Relaxed structures: β-Al0.25In0.25Ga1.5O3/β-Al1.5In0.5O3 on β-Al0.5Ga1.5O3(−201)

Each layer is strained to the substrate's lattice, and an alloy is one ordered cell. In a superlattice, the layers' middles were held while the interfaces relaxed.

A superlattice of the two layers (Al21Ga18In9O72), relaxed in r2SCAN:
120
Lattice="14.5983 0 0 0 3.007 0 5.8469 0 28.5662" pbc="T T T"
Al 2.138 1.504 0.027
O 13.009 0 0.918
O 10.808 1.504 0.997
O 3.053 0 1.069
O 8.062 0 1.34
O 0.819 1.504 1.304
O 5.572 1.504 1.256
Ga 14.566 0 1.891
Ga 7.225 1.504 1.956
Ga 10.907 1.504 2.838
Ga 3.319 0 2.924
O 10.019 0 3.39
O 2.498 1.504 3.582
O 12.495 1.504 3.706
O 4.948 0 3.792
O 14.811 0 3.761
O 7.317 1.504 3.775
In 8.441 0 4.814
Ga 13.098 0 4.77
Al 1.105 1.504 4.777
Ga 5.572 1.504 4.836
O 1.703 0 5.795
O 14.057 1.504 5.759
O 6.533 0 5.893
O 11.637 0 6.037
O 4.159 1.504 6.114
O 9.11 1.504 6.064
Ga 3.308 0 6.706
Ga 10.801 1.504 6.682
Ga 14.294 1.504 7.601
Ga 6.737 0 7.75
O 13.442 0 8.207
O 5.903 1.504 8.379
O 10.765 1.504 8.524
O 15.892 1.504 8.486
O 3.617 0 8.566
O 8.361 0 8.606
In 11.852 0 9.617
Ga 16.497 0 9.557
Al 4.524 1.504 9.587
Ga 8.995 1.504 9.621
O 5.12 0 10.609
O 2.874 1.504 10.557
O 9.948 0 10.69
O 15.044 0 10.829
O 7.566 1.504 10.914
O 12.522 1.504 10.864
Ga 6.73 0 11.531
Ga 14.214 1.504 11.484
Ga 3.103 1.504 12.402
Ga 10.155 0 12.554
O 16.843 0 12.988
O 9.303 1.504 13.15
O 4.67 1.504 13.346
O 14.176 1.504 13.326
O 7.01 0 13.398
O 11.777 0 13.425
Ga 5.294 0 14.395
In 15.266 0 14.408
Al 7.958 1.504 14.41
Ga 12.42 1.504 14.445
O 8.627 0 15.367
O 6.278 1.504 15.408
O 13.388 0 15.529
O 16.003 1.504 15.613
O 3.798 0 15.703
O 10.947 1.504 15.689
Al 10.197 0 16.221
Al 17.602 1.504 16.245
Al 6.389 1.504 17.179
Al 13.616 0 17.329
O 5.641 0 17.74
O 12.853 1.504 17.832
O 7.971 1.504 17.881
O 10.546 0 18.01
O 17.483 1.504 18.027
O 15.151 0 18.217
In 3.989 0 19.112
In 8.677 0 19.114
Al 11.489 1.504 19.067
Al 15.798 1.504 19.158
O 12.135 0 20.029
O 16.725 0 20.233
O 9.837 1.504 20.158
O 4.697 1.504 20.335
O 14.423 1.504 20.401
O 7.047 0 20.521
Al 13.672 0 20.928
Al 6.264 1.504 21.037
Al 9.819 1.504 21.923
Al 17.01 0 22.032
O 9.036 0 22.439
O 11.387 1.504 22.625
O 16.258 1.504 22.559
O 13.957 0 22.727
O 6.246 1.504 22.801
O 18.547 0 22.931
In 7.393 0 23.83
In 12.094 0 23.847
Al 14.887 1.504 23.782
Al 19.193 1.504 23.892
O 15.533 0 24.74
O 13.236 1.504 24.882
O 5.526 0 24.957
O 8.1 1.504 25.053
O 17.825 1.504 25.118
O 10.454 0 25.247
Al 17.068 0 25.63
Al 9.667 1.504 25.752
Al 13.232 1.504 26.646
Al 5.807 0 26.749
O 12.451 0 27.176
O 14.819 1.504 27.302
O 19.664 1.504 27.295
O 17.374 0 27.423
O 9.648 1.504 27.516
O 7.344 0 27.637
In 15.509 0 28.539
Al 18.268 1.504 28.481
In 10.793 0 28.553
